Relaxed point defects in NiPd3 (P4/mmm)

Each is one defect in a periodic cell, named by the atoms that it adds and removes. Nearby atoms may have rearranged, and its site needn't be the most stable one. Unless it was free, the lattice is the bulk crystal's, which may come from another functional.

One interstitial H atom (HNi8Pd24, net moment 14.9 μB), relaxed in r2SCAN with the lattice free:
33
Lattice="-5.4852 -5.4805 0 -5.4852 5.4805 0 0 16.4416 -7.5156" pbc="T T T"
Ni -8.225 13.693 -7.509
Ni -5.494 13.693 -7.505
Ni -2.73 13.693 -7.505
Ni -8.217 16.417 -7.509
Ni -5.492 16.451 -7.509
Ni -2.731 16.451 -7.509
Ni -5.484 19.174 -7.509
Ni -5.492 21.897 -7.509
Pd -6.848 9.585 -5.799
Pd -4.112 9.571 -5.761
Pd -9.597 12.336 -5.761
Pd -6.861 12.322 -5.799
Pd -4.112 12.273 -5.8
Pd -1.363 12.322 -5.799
Pd -6.861 15.065 -5.799
Pd -4.112 15.114 -5.8
H -4.112 13.693 -4.703
Pd -5.545 2.732 -3.701
Pd -8.224 5.461 -3.74
Pd -5.485 5.485 -3.74
Pd -2.739 5.485 -3.74
Pd -8.164 8.213 -3.701
Pd -5.467 8.213 -3.739
Pd -2.757 8.213 -3.739
Pd -5.485 10.941 -3.74
Pd -6.863 1.359 -1.724
Pd -4.112 1.358 -1.691
Pd -9.597 4.104 -1.679
Pd -6.863 4.106 -1.724
Pd -4.112 4.107 -1.691
Pd -1.36 4.106 -1.724
Pd -6.846 6.84 -1.724
Pd -4.112 6.842 -1.679
